Relaxed structures from a DFT study of these cases:
- bis(cyclopentadienyl)dihydridomolybdenum adsorbed on a full inhibitor layer of bis(dimethylamino)dimethylsilane (bound by SiMe2(NMe2)2 + H* → SiC4H12N* + C2H7N; 1.8 per nm²) on amorphous Al2O3 with 7.2 OH per nm²
- the reaction O-H* + MoCp2H2 → O-MoH2(C5H5)* + CpH (MoCp2H2 = bis(cyclopentadienyl)dihydridomolybdenum) at a full inhibitor layer of bis(dimethylamino)dimethylsilane (bound by SiMe2(NMe2)2 + H* → SiC4H12N* + C2H7N; 1.8 per nm²) on amorphous Al2O3 with 7.2 OH per nm²
- the reaction O-[C4H12NSi]* + MoCp2H2 → O-MoH(C5H5)2* + [C4H12NSi]H (MoCp2H2 = bis(cyclopentadienyl)dihydridomolybdenum) at a full inhibitor layer of bis(dimethylamino)dimethylsilane (bound by SiMe2(NMe2)2 + H* → SiC4H12N* + C2H7N; 1.8 per nm²) on amorphous Al2O3 with 7.2 OH per nm²
- bis(cyclopentadienyl)dihydridomolybdenum adsorbed on a full inhibitor layer of bis(dimethylamino)dimethylsilane (bound by SiMe2(NMe2)2 + H* → SiC4H12N* + C2H7N; 1.8 per nm²), less one molecule per cell, on amorphous Al2O3 with 7.2 OH per nm²
- the reaction O-H* + MoCp2H2 → O-MoH2(C5H5)* + CpH (MoCp2H2 = bis(cyclopentadienyl)dihydridomolybdenum) at a full inhibitor layer of bis(dimethylamino)dimethylsilane (bound by SiMe2(NMe2)2 + H* → SiC4H12N* + C2H7N; 1.8 per nm²), less one molecule per cell, on amorphous Al2O3 with 7.2 OH per nm²
- the reaction O-[C4H12NSi]* + MoCp2H2 → O-MoH(C5H5)2* + [C4H12NSi]H (MoCp2H2 = bis(cyclopentadienyl)dihydridomolybdenum) at a full inhibitor layer of bis(dimethylamino)dimethylsilane (bound by SiMe2(NMe2)2 + H* → SiC4H12N* + C2H7N; 1.8 per nm²), less one molecule per cell, on amorphous Al2O3 with 7.2 OH per nm²

They can include metastable forms and reference structures, such as a clean host or a free molecule. Learned potentials proposed many of the starting structures, and made any amorphous part.

A slab (Al36C14H37MoNO61Si), relaxed in r2SCAN+rVV10 with the first 52 atoms held:
151
Lattice="10.3634 0 0 -0.0736 10.699 0 0 0 30" pbc="T T F"
H 0.559 4.656 6
H 9.607 0.713 6.199
H 5.632 10.403 6.731
O 0.467 5.129 6.829
O 9.748 10.666 6.761
H 9.216 6.821 7.071
O 5.081 10.394 7.52
H 5.85 3.325 7.611
H 1.074 0.032 7.696
O 8.667 6.339 7.703
O 9.895 2.857 7.856
O 7.309 9.059 7.923
O 7.394 1.112 8.008
O 5.21 2.731 8.013
O 2.407 3.369 8.13
Al 9.449 4.684 8.081
Al 1.776 5.05 8.104
O 2.843 6.349 8.106
Al 8.641 10.293 8.097
O 1.708 0.529 8.281
Al 1.059 2.227 8.485
Al 5.694 1.061 8.626
O 7.882 4.029 8.639
O 9.609 8.793 8.656
Al 8.473 2.212 8.85
Al 5.698 9.097 8.78
Al 8.071 7.672 8.858
O 3.776 9.044 9.201
Al 3.864 3.176 9.336
O 0.419 4.942 9.326
O 9.387 0.712 9.424
Al 3.141 7.388 9.432
O 4.031 1.361 9.509
O 6.329 7.542 9.528
Al 2.936 10.63 9.5
O 5.972 10.427 9.972
Al 6.879 4.149 10.114
O 0.801 2.328 10.245
O 5.134 4.168 10.174
Al 10.305 8.272 10.16
O 1.593 7.613 10.329
O 9.011 7.104 10.36
O 7.605 2.534 10.503
O 2.728 4.054 10.619
Al 0.226 0.58 10.739
O 4.096 6.629 10.674
Al 0.954 4.024 10.781
O 1.936 10.629 10.955
O 7.274 5.504 11.122
Al 5.875 6.843 11.183
O 9.971 9.604 11.252
Al 4.009 4.947 11.604
Al 5.883 10.118 11.643
Al 8.893 5.935 11.703
O 10.053 4.544 11.951
Al 8.015 1.812 12.085
Al 1.991 7.264 12.085
O 9.743 1.326 12.216
O 6.366 8.451 12.203
O 4.387 10.53 12.51
O 6.886 0.549 12.578
O 2.477 5.645 12.571
O 5.235 5.968 12.617
O 0.268 7.411 12.655
Al 2.55 10.394 12.688
O 4.508 3.56 12.754
Al 10.101 9.114 12.894
O 2.723 8.535 13.072
O 7.635 3.123 13.169
O 2.312 1.421 13.336
O 8.608 5.916 13.513
O 0.875 10.226 13.532
Al 0.399 1.204 13.716
Al 3.496 2.588 13.83
Al 6.012 3.342 13.751
Al 9.666 4.353 13.804
Al 7.066 8.515 13.887
O 8.815 8.601 13.939
Al 5.36 0.231 14.046
O 0.312 2.916 14.333
Al 2.268 5.354 14.318
Al 5.127 6.154 14.319
O 5.084 1.915 14.483
O 0.546 5.506 14.533
Al 9.952 7.033 14.454
H 1.245 3.249 14.656
O 2.644 3.742 14.81
O 6.488 7.149 14.813
O 6.641 10.011 14.807
O 6.04 4.717 14.889
O 3.489 6.576 14.869
Al 2.825 8.334 14.949
O 3.912 9.96 14.928
O 9.418 0.929 14.956
Al 7.639 5.623 15.104
O 0.955 8.061 15.182
O 8.648 4.116 15.335
Al 8.074 10.639 15.695
Al 9.193 2.515 15.896
O 8.855 6.726 15.941
H 3.918 10.06 15.895
H 0.73 8.376 16.083
H 8.544 7.574 16.331
O 7.677 1.527 16.483
O 3.009 8.523 16.713
H 5.067 1.861 16.782
O 8.511 9.354 16.759
H 6.64 3.86 16.936
H 9.403 9.305 17.135
H 1.018 5.963 17.183
H 7.21 1.673 17.311
O 10.194 2.589 17.294
H 2.833 3.204 17.348
H 0.26 3.421 17.498
H 2.713 5.562 17.531
H 1.62 10.663 17.64
C 4.573 1.85 17.742
H 5.02 5.864 17.745
C 6.577 4.243 17.94
C 1.844 6.123 17.884
C 3.379 2.583 18.04
Si 2.279 7.936 18.028
N 0.739 8.815 18.169
H 0.058 0.104 18.283
C 5.687 5.286 18.366
C 0.929 10.259 18.382
C 4.955 1.099 18.903
H 1.567 5.695 18.851
H 5.766 0.393 18.993
H 9.954 7.223 18.951
H 8.148 3.077 19.058
C 7.342 3.796 19.068
C 10.191 8.263 19.182
H 9.253 8.824 19.192
Mo 5.116 3.323 19.347
H 4.366 7.881 19.311
C 3.02 2.271 19.375
H 1.332 10.483 19.38
C 3.359 8.254 19.512
H 3.448 9.325 19.707
C 5.921 5.476 19.759
C 3.979 1.375 19.907
H 2.164 2.661 19.901
C 6.921 4.569 20.181
H 0.253 8.313 20.196
H 4.014 4.204 20.263
H 5.408 6.178 20.395
H 2.991 7.765 20.417
H 3.975 0.974 20.907
H 5.457 2.88 20.932
H 7.289 4.471 21.189

A slab (Al36C14H37MoNO61Si), relaxed in r2SCAN+rVV10 with the first 52 atoms held:
151
Lattice="10.3634 0 0 -0.0736 10.699 0 0 0 30" pbc="T T F"
H 0.559 4.656 6
H 9.607 0.713 6.199
H 5.632 10.403 6.731
O 0.467 5.129 6.829
O 9.748 10.666 6.761
H 9.216 6.821 7.071
O 5.081 10.394 7.52
H 5.85 3.325 7.611
H 1.074 0.032 7.696
O 8.667 6.339 7.703
O 9.895 2.857 7.856
O 7.309 9.059 7.923
O 7.394 1.112 8.008
O 5.21 2.731 8.013
O 2.407 3.369 8.13
Al 9.449 4.684 8.081
Al 1.776 5.05 8.104
O 2.843 6.349 8.106
Al 8.641 10.293 8.097
O 1.708 0.529 8.281
Al 1.059 2.227 8.485
Al 5.694 1.061 8.626
O 7.882 4.029 8.639
O 9.609 8.793 8.656
Al 8.473 2.212 8.85
Al 5.698 9.097 8.78
Al 8.071 7.672 8.858
O 3.776 9.044 9.201
Al 3.864 3.176 9.336
O 0.419 4.942 9.326
O 9.387 0.712 9.424
Al 3.141 7.388 9.432
O 4.031 1.361 9.509
O 6.329 7.542 9.528
Al 2.936 10.63 9.5
O 5.972 10.427 9.972
Al 6.879 4.149 10.114
O 0.801 2.328 10.245
O 5.134 4.168 10.174
Al 10.305 8.272 10.16
O 1.593 7.613 10.329
O 9.011 7.104 10.36
O 7.605 2.534 10.503
O 2.728 4.054 10.619
Al 0.226 0.58 10.739
O 4.096 6.629 10.674
Al 0.954 4.024 10.781
O 1.936 10.629 10.955
O 7.274 5.504 11.122
Al 5.875 6.843 11.183
O 9.971 9.604 11.252
Al 4.009 4.947 11.604
Al 5.881 10.124 11.645
Al 8.893 5.932 11.698
O 10.055 4.546 11.951
Al 8.013 1.815 12.088
Al 1.993 7.265 12.085
O 9.741 1.324 12.215
O 6.364 8.451 12.194
O 4.384 10.53 12.517
O 6.887 0.553 12.577
O 2.475 5.643 12.567
O 5.235 5.968 12.619
O 0.273 7.417 12.661
Al 2.546 10.392 12.687
O 4.52 3.561 12.754
Al 10.098 9.118 12.894
O 2.726 8.535 13.075
O 7.633 3.119 13.182
O 2.306 1.42 13.324
O 8.614 5.921 13.507
O 0.873 10.225 13.533
Al 0.394 1.205 13.717
Al 3.492 2.586 13.807
Al 6.011 3.33 13.777
Al 9.675 4.359 13.808
Al 7.063 8.512 13.875
O 8.813 8.601 13.939
Al 5.341 0.227 14.062
O 0.31 2.921 14.321
Al 2.269 5.35 14.313
Al 5.124 6.145 14.322
O 5.061 1.911 14.493
O 0.548 5.513 14.538
Al 9.958 7.042 14.457
H 1.243 3.247 14.646
O 2.643 3.736 14.795
O 6.488 7.145 14.802
O 6.626 9.996 14.794
O 6.042 4.714 14.91
O 3.487 6.569 14.862
Al 2.831 8.327 14.95
O 3.903 9.956 14.942
O 9.427 0.926 14.961
Al 7.639 5.629 15.079
O 0.96 8.065 15.195
O 8.65 4.137 15.342
Al 8.046 10.661 15.671
Al 9.132 2.513 15.893
O 8.846 6.737 15.94
H 3.94 10.036 15.911
H 0.74 8.38 16.098
H 8.535 7.592 16.312
O 7.611 1.555 16.383
H 4.29 2.753 16.647
O 3.046 8.486 16.714
O 8.495 9.389 16.763
H 6.966 1.691 17.112
H 9.396 9.355 17.115
H 1.005 5.951 17.185
O 10.125 2.584 17.308
H 0.258 3.391 17.458
H 2.693 5.527 17.532
H 6.34 4.198 17.564
H 1.718 10.64 17.572
C 4.404 3.099 17.661
H 5.532 0.984 17.868
C 1.832 6.105 17.885
Si 2.309 7.907 18.023
H 0.172 0.147 18.241
C 5.51 3.843 18.153
N 0.797 8.836 18.164
C 1.03 10.279 18.339
H 2.567 2.333 18.647
C 3.497 2.874 18.723
H 7.228 10.149 18.72
H 1.542 5.686 18.853
H 8.546 1.823 18.984
H 9.982 7.3 18.996
C 10.247 8.338 19.199
H 9.325 8.926 19.208
Mo 5.526 1.874 19.314
H 1.46 10.516 19.323
H 4.268 0.766 19.435
H 4.292 7.568 19.432
C 7.12 0.172 19.504
C 5.267 4.087 19.542
C 3.393 8.186 19.512
H 3.706 9.232 19.548
C 7.756 1.442 19.617
C 4.021 3.477 19.901
H 5.9 4.66 20.2
H 0.32 8.402 20.207
H 2.897 7.936 20.453
C 6.202 0.025 20.572
H 5.495 9.869 20.741
C 7.211 2.073 20.78
H 3.539 3.511 20.864
H 7.507 3.036 21.165
C 6.241 1.2 21.37
H 5.676 1.374 22.271

A slab (Al36C4H25NO61Si), relaxed in r2SCAN+rVV10 with the first 52 atoms held:
128
Lattice="10.3634 0 0 -0.0736 10.699 0 0 0 27.5" pbc="T T F"
H 0.559 4.656 6
H 9.607 0.713 6.199
H 5.632 10.403 6.731
O 0.467 5.129 6.829
O 9.748 10.666 6.761
H 9.216 6.821 7.071
O 5.081 10.394 7.52
H 5.85 3.325 7.611
H 1.074 0.032 7.696
O 8.667 6.339 7.703
O 9.895 2.857 7.856
O 7.309 9.059 7.923
O 7.394 1.112 8.008
O 5.21 2.731 8.013
O 2.407 3.369 8.13
Al 9.449 4.684 8.081
Al 1.776 5.05 8.104
O 2.843 6.349 8.106
Al 8.641 10.293 8.097
O 1.708 0.529 8.281
Al 1.059 2.227 8.485
Al 5.694 1.061 8.626
O 7.882 4.029 8.639
O 9.609 8.793 8.656
Al 8.473 2.212 8.85
Al 5.698 9.097 8.78
Al 8.071 7.672 8.858
O 3.776 9.044 9.201
Al 3.864 3.176 9.336
O 0.419 4.942 9.326
O 9.387 0.712 9.424
Al 3.141 7.388 9.432
O 4.031 1.361 9.509
O 6.329 7.542 9.528
Al 2.936 10.63 9.5
O 5.972 10.427 9.972
Al 6.879 4.149 10.114
O 0.801 2.328 10.245
O 5.134 4.168 10.174
Al 10.305 8.272 10.16
O 1.593 7.613 10.329
O 9.011 7.104 10.36
O 7.605 2.534 10.503
O 2.728 4.054 10.619
Al 0.226 0.58 10.739
O 4.096 6.629 10.674
Al 0.954 4.024 10.781
O 1.936 10.629 10.955
O 7.274 5.504 11.122
Al 5.875 6.843 11.183
O 9.971 9.604 11.252
Al 4.009 4.947 11.604
Al 5.881 10.121 11.642
Al 8.892 5.934 11.7
O 10.054 4.546 11.952
Al 8.01 1.816 12.089
Al 1.99 7.264 12.083
O 9.74 1.327 12.214
O 6.365 8.452 12.197
O 4.384 10.535 12.506
O 6.882 0.552 12.579
O 2.475 5.645 12.567
O 5.236 5.969 12.619
O 0.27 7.416 12.659
Al 2.549 10.395 12.687
O 4.511 3.566 12.771
Al 10.1 9.118 12.894
O 2.724 8.535 13.069
O 7.625 3.12 13.181
O 2.31 1.423 13.333
O 8.611 5.922 13.508
O 0.875 10.227 13.531
Al 0.398 1.207 13.713
Al 3.493 2.587 13.835
Al 6.008 3.336 13.785
Al 9.674 4.363 13.807
Al 7.064 8.515 13.879
O 8.814 8.605 13.939
Al 5.356 0.235 14.043
O 0.306 2.919 14.334
Al 2.267 5.353 14.312
Al 5.127 6.149 14.323
O 5.07 1.91 14.503
O 0.547 5.516 14.536
Al 9.955 7.042 14.457
H 1.251 3.253 14.655
O 2.622 3.737 14.803
O 6.488 7.15 14.805
O 6.632 10.006 14.8
O 9.422 0.923 14.949
O 6.041 4.72 14.918
O 3.486 6.573 14.864
Al 2.829 8.33 14.941
O 3.912 9.955 14.916
Al 7.64 5.627 15.089
O 0.96 8.065 15.192
O 8.653 4.134 15.338
Al 8.063 10.648 15.675
Al 9.189 2.521 15.875
O 8.848 6.737 15.94
H 3.932 10.031 15.885
H 0.738 8.387 16.091
H 8.539 7.591 16.317
O 7.647 1.555 16.405
O 3.044 8.522 16.705
O 8.503 9.374 16.755
H 7.067 1.757 17.139
H 9.396 9.341 17.127
H 1.03 5.98 17.217
O 10.173 2.554 17.283
H 0.335 3.332 17.472
H 2.723 5.578 17.546
H 1.652 10.68 17.525
C 1.862 6.147 17.908
Si 2.312 7.958 18.025
H 0.123 0.159 18.223
N 0.785 8.861 18.153
C 0.99 10.31 18.309
H 1.581 5.732 18.879
H 10.011 7.309 19.015
C 10.246 8.358 19.197
H 9.307 8.918 19.189
H 1.429 10.567 19.284
H 4.288 7.652 19.461
C 3.386 8.268 19.516
H 3.707 9.31 19.567
H 0.315 8.454 20.204
H 2.879 8.023 20.452

A slab (Al36C4H25NO61Si), relaxed in r2SCAN+rVV10 with the first 52 atoms held:
128
Lattice="10.3634 0 0 -0.0736 10.699 0 0 0 27.5" pbc="T T F"
H 0.559 4.656 6
H 9.607 0.713 6.199
H 5.632 10.403 6.731
O 0.467 5.129 6.829
O 9.748 10.666 6.761
H 9.216 6.821 7.071
O 5.081 10.394 7.52
H 5.85 3.325 7.611
H 1.074 0.032 7.696
O 8.667 6.339 7.703
O 9.895 2.857 7.856
O 7.309 9.059 7.923
O 7.394 1.112 8.008
O 5.21 2.731 8.013
O 2.407 3.369 8.13
Al 9.449 4.684 8.081
Al 1.776 5.05 8.104
O 2.843 6.349 8.106
Al 8.641 10.293 8.097
O 1.708 0.529 8.281
Al 1.059 2.227 8.485
Al 5.694 1.061 8.626
O 7.882 4.029 8.639
O 9.609 8.793 8.656
Al 8.473 2.212 8.85
Al 5.698 9.097 8.78
Al 8.071 7.672 8.858
O 3.776 9.044 9.201
Al 3.864 3.176 9.336
O 0.419 4.942 9.326
O 9.387 0.712 9.424
Al 3.141 7.388 9.432
O 4.031 1.361 9.509
O 6.329 7.542 9.528
Al 2.936 10.63 9.5
O 5.972 10.427 9.972
Al 6.879 4.149 10.114
O 0.801 2.328 10.245
O 5.134 4.168 10.174
Al 10.305 8.272 10.16
O 1.593 7.613 10.329
O 9.011 7.104 10.36
O 7.605 2.534 10.503
O 2.728 4.054 10.619
Al 0.226 0.58 10.739
O 4.096 6.629 10.674
Al 0.954 4.024 10.781
O 1.936 10.629 10.955
O 7.274 5.504 11.122
Al 5.875 6.843 11.183
O 9.971 9.604 11.252
Al 4.009 4.947 11.604
Al 5.903 10.123 11.641
Al 8.89 5.932 11.697
O 10.053 4.545 11.954
Al 8.024 1.814 12.082
Al 1.983 7.268 12.089
O 9.755 1.333 12.216
O 6.371 8.44 12.185
O 4.395 10.534 12.481
O 6.927 0.534 12.566
O 2.473 5.649 12.574
O 5.238 5.963 12.62
O 0.255 7.432 12.671
Al 2.557 10.386 12.699
O 4.515 3.559 12.76
Al 10.083 9.135 12.901
O 2.73 8.53 13.068
O 7.63 3.116 13.176
O 2.306 1.429 13.325
O 8.608 5.935 13.506
O 0.88 10.222 13.536
Al 0.41 1.204 13.714
Al 3.486 2.596 13.824
Al 6.01 3.329 13.769
Al 9.674 4.36 13.809
Al 7.048 8.498 13.864
O 8.798 8.658 13.98
Al 5.285 0.21 14.051
Al 2.267 5.366 14.326
Al 5.121 6.138 14.324
O 0.298 2.91 14.363
O 5.063 1.903 14.501
O 0.543 5.506 14.527
Al 9.96 7.034 14.455
H 1.23 3.253 14.685
O 2.634 3.746 14.801
O 6.483 7.14 14.808
O 6.568 9.976 14.772
O 9.424 0.902 14.938
O 6.04 4.706 14.914
O 3.495 6.586 14.872
O 3.798 10.013 14.895
Al 2.828 8.35 14.957
Al 7.638 5.625 15.087
O 0.97 8.036 15.18
O 8.643 4.132 15.33
Al 8.035 10.627 15.592
H 3.744 10.404 15.837
Al 9.146 2.508 15.852
O 8.851 6.74 15.931
H 0.889 8.14 16.138
O 7.581 1.53 16.312
H 8.57 7.593 16.323
H 2.39 1.781 16.671
H 6.74 1.826 16.664
O 2.867 8.439 16.744
H 1.604 0.197 16.834
O 8.498 9.416 16.761
C 2.325 0.881 17.291
H 4.69 2.047 17.324
O 10.09 2.621 17.282
N 3.635 0.234 17.412
H 5.898 8.862 17.368
H 8.246 9.517 17.679
H 10.115 1.892 17.9
C 4.607 1.163 17.97
Si 3.527 9.243 17.962
H 5.584 0.684 18.055
H 1.934 1.198 18.267
C 5.29 8.721 18.267
H 5.3 7.653 18.499
H 4.32 1.521 18.97
H 5.765 9.241 19.103
H 1.458 9.355 19.314
C 2.497 9.08 19.505
H 2.501 8.049 19.865
H 2.87 9.716 20.313

A slab (Al36C14H37MoNO61Si), relaxed in r2SCAN+rVV10 with the first 52 atoms held:
151
Lattice="10.3634 0 0 -0.0736 10.699 0 0 0 30" pbc="T T F"
H 0.559 4.656 6
H 9.607 0.713 6.199
H 5.632 10.403 6.731
O 0.467 5.129 6.829
O 9.748 10.666 6.761
H 9.216 6.821 7.071
O 5.081 10.394 7.52
H 5.85 3.325 7.611
H 1.074 0.032 7.696
O 8.667 6.339 7.703
O 9.895 2.857 7.856
O 7.309 9.059 7.923
O 7.394 1.112 8.008
O 5.21 2.731 8.013
O 2.407 3.369 8.13
Al 9.449 4.684 8.081
Al 1.776 5.05 8.104
O 2.843 6.349 8.106
Al 8.641 10.293 8.097
O 1.708 0.529 8.281
Al 1.059 2.227 8.485
Al 5.694 1.061 8.626
O 7.882 4.029 8.639
O 9.609 8.793 8.656
Al 8.473 2.212 8.85
Al 5.698 9.097 8.78
Al 8.071 7.672 8.858
O 3.776 9.044 9.201
Al 3.864 3.176 9.336
O 0.419 4.942 9.326
O 9.387 0.712 9.424
Al 3.141 7.388 9.432
O 4.031 1.361 9.509
O 6.329 7.542 9.528
Al 2.936 10.63 9.5
O 5.972 10.427 9.972
Al 6.879 4.149 10.114
O 0.801 2.328 10.245
O 5.134 4.168 10.174
Al 10.305 8.272 10.16
O 1.593 7.613 10.329
O 9.011 7.104 10.36
O 7.605 2.534 10.503
O 2.728 4.054 10.619
Al 0.226 0.58 10.739
O 4.096 6.629 10.674
Al 0.954 4.024 10.781
O 1.936 10.629 10.955
O 7.274 5.504 11.122
Al 5.875 6.843 11.183
O 9.971 9.604 11.252
Al 4.009 4.947 11.604
Al 5.894 10.121 11.641
Al 8.892 5.932 11.7
O 10.052 4.537 11.956
Al 8.015 1.812 12.085
Al 1.982 7.263 12.084
O 9.751 1.34 12.211
O 6.365 8.443 12.19
O 4.388 10.531 12.488
O 6.915 0.532 12.57
O 2.477 5.647 12.572
O 5.234 5.969 12.622
O 0.254 7.421 12.654
Al 2.553 10.384 12.695
O 4.515 3.565 12.765
Al 10.086 9.125 12.897
O 2.722 8.527 13.067
O 7.619 3.107 13.186
O 2.295 1.43 13.318
O 8.602 5.922 13.508
O 0.874 10.221 13.537
Al 0.4 1.203 13.707
Al 3.482 2.591 13.813
Al 6.003 3.319 13.794
Al 9.673 4.357 13.811
Al 7.052 8.502 13.868
O 8.801 8.619 13.956
Al 5.295 0.206 14.056
Al 2.264 5.361 14.32
Al 5.12 6.141 14.325
O 0.298 2.902 14.397
Al 9.941 7.031 14.442
O 5.042 1.894 14.492
O 0.541 5.51 14.508
H 1.238 3.253 14.706
O 2.633 3.741 14.802
O 6.481 7.143 14.811
O 6.588 9.984 14.787
O 9.395 0.908 14.911
O 6.032 4.71 14.922
O 3.488 6.58 14.882
O 3.822 9.979 14.905
Al 2.821 8.345 14.952
Al 7.633 5.619 15.096
O 0.956 8.035 15.16
O 8.644 4.128 15.329
Al 8.015 10.672 15.636
Al 9.161 2.507 15.841
O 8.847 6.738 15.933
H 3.788 10.36 15.853
H 0.863 8.182 16.11
O 7.568 1.588 16.33
H 8.551 7.578 16.335
H 2.518 1.769 16.638
H 1.659 0.231 16.822
O 2.809 8.434 16.75
O 8.42 9.441 16.798
H 0.617 4.361 16.907
H 7.294 1.706 17.245
C 2.409 0.885 17.277
H 4.856 1.932 17.299
N 3.688 0.188 17.412
O 9.994 2.408 17.358
H 5.918 8.783 17.423
H 1.787 6.285 17.52
H 3.273 4.061 17.636
H 8.939 9.683 17.566
H 5.651 0.531 18.041
C 4.708 1.07 17.959
Si 3.522 9.201 17.967
H 2.012 1.221 18.247
C 1.822 5.596 18.348
C 5.254 8.597 18.272
Mo 0.491 3.673 18.439
C 2.63 4.426 18.424
H 9.588 4.772 18.448
H 5.212 7.513 18.419
H 10.217 0.277 18.698
H 4.445 1.444 18.961
H 7.579 0.322 19.096
H 5.713 9.027 19.165
H 1.45 9.3 19.332
C 8.33 1.019 19.449
C 2.505 9.097 19.527
C 9.773 0.649 19.632
C 1.109 5.714 19.563
H 7.203 2.85 19.737
C 2.406 3.824 19.696
C 8.143 2.309 19.774
H 0.389 6.482 19.797
H 2.576 8.102 19.972
C 0.048 1.932 20.111
H 2.883 2.935 20.074
C 9.405 2.91 20.215
H 2.851 9.819 20.273
C 1.461 4.631 20.392
H 9.822 10.554 20.381
H 0.916 1.892 20.753
H 9.394 3.745 20.899
H 1.07 4.431 21.376

A slab (Al36C9H31MoNO61Si), relaxed in r2SCAN+rVV10 with the first 52 atoms held:
140
Lattice="10.3634 0 0 -0.0736 10.699 0 0 0 30" pbc="T T F"
H 0.559 4.656 6
H 9.607 0.713 6.199
H 5.632 10.403 6.731
O 0.467 5.129 6.829
O 9.748 10.666 6.761
H 9.216 6.821 7.071
O 5.081 10.394 7.52
H 5.85 3.325 7.611
H 1.074 0.032 7.696
O 8.667 6.339 7.703
O 9.895 2.857 7.856
O 7.309 9.059 7.923
O 7.394 1.112 8.008
O 5.21 2.731 8.013
O 2.407 3.369 8.13
Al 9.449 4.684 8.081
Al 1.776 5.05 8.104
O 2.843 6.349 8.106
Al 8.641 10.293 8.097
O 1.708 0.529 8.281
Al 1.059 2.227 8.485
Al 5.694 1.061 8.626
O 7.882 4.029 8.639
O 9.609 8.793 8.656
Al 8.473 2.212 8.85
Al 5.698 9.097 8.78
Al 8.071 7.672 8.858
O 3.776 9.044 9.201
Al 3.864 3.176 9.336
O 0.419 4.942 9.326
O 9.387 0.712 9.424
Al 3.141 7.388 9.432
O 4.031 1.361 9.509
O 6.329 7.542 9.528
Al 2.936 10.63 9.5
O 5.972 10.427 9.972
Al 6.879 4.149 10.114
O 0.801 2.328 10.245
O 5.134 4.168 10.174
Al 10.305 8.272 10.16
O 1.593 7.613 10.329
O 9.011 7.104 10.36
O 7.605 2.534 10.503
O 2.728 4.054 10.619
Al 0.226 0.58 10.739
O 4.096 6.629 10.674
Al 0.954 4.024 10.781
O 1.936 10.629 10.955
O 7.274 5.504 11.122
Al 5.875 6.843 11.183
O 9.971 9.604 11.252
Al 4.009 4.947 11.604
Al 5.895 10.126 11.644
Al 8.89 5.936 11.698
O 10.051 4.545 11.952
Al 8.02 1.811 12.083
Al 1.985 7.269 12.086
O 9.753 1.333 12.211
O 6.363 8.444 12.19
O 4.392 10.534 12.499
O 6.925 0.532 12.567
O 2.469 5.647 12.567
O 5.236 5.964 12.619
O 0.257 7.422 12.661
Al 2.555 10.383 12.696
O 4.51 3.562 12.772
Al 10.084 9.126 12.897
O 2.731 8.529 13.068
O 7.63 3.109 13.186
O 2.303 1.423 13.329
O 8.605 5.927 13.508
O 0.877 10.217 13.532
Al 0.406 1.198 13.706
Al 3.484 2.589 13.831
Al 6.007 3.321 13.783
Al 9.667 4.362 13.801
Al 7.051 8.505 13.867
O 8.8 8.627 13.96
Al 5.288 0.201 14.074
Al 2.26 5.363 14.313
Al 5.122 6.137 14.323
O 0.289 2.907 14.35
Al 9.948 7.035 14.449
O 5.056 1.897 14.505
O 0.537 5.503 14.534
H 1.231 3.251 14.671
O 2.612 3.74 14.8
O 6.482 7.143 14.806
O 6.595 9.986 14.789
O 9.412 0.901 14.926
O 6.039 4.707 14.917
O 3.491 6.572 14.87
O 3.834 9.976 14.929
Al 2.83 8.343 14.959
Al 7.633 5.625 15.096
O 0.963 8.031 15.164
O 8.648 4.136 15.333
Al 8.033 10.647 15.639
Al 9.166 2.508 15.815
O 8.845 6.745 15.934
H 3.824 10.326 15.896
H 0.917 8.128 16.126
H 8.55 7.592 16.331
O 7.634 1.569 16.353
H 2.63 1.754 16.735
O 2.818 8.405 16.743
O 8.436 9.412 16.792
H 1.722 0.241 16.891
H 6.945 1.819 16.97
O 10.22 2.557 17.197
H 2.429 5.329 17.32
C 2.492 0.861 17.357
N 3.752 0.118 17.468
H 4.915 1.863 17.454
H 5.894 8.628 17.466
H 8.894 9.645 17.601
H 0.067 6.589 17.849
Si 3.516 9.122 18
H 5.729 0.412 18.115
C 4.784 0.957 18.062
C 1.858 5.272 18.236
H 2.112 1.196 18.332
C 5.226 8.462 18.316
Mo 0.325 3.764 18.487
C 0.629 5.966 18.526
H 5.149 7.382 18.469
H 9.126 4.186 18.955
H 4.525 1.284 19.079
H 5.698 8.882 19.207
H 1.442 9.39 19.329
C 2.222 4.535 19.419
H 3.098 3.919 19.549
C 2.449 9.01 19.518
H 0.299 2.778 19.848
H 2.352 7.97 19.84
C 0.305 5.707 19.893
H 2.869 9.583 20.349
C 1.266 4.847 20.431
H 9.783 6.056 20.4
H 1.245 4.421 21.421
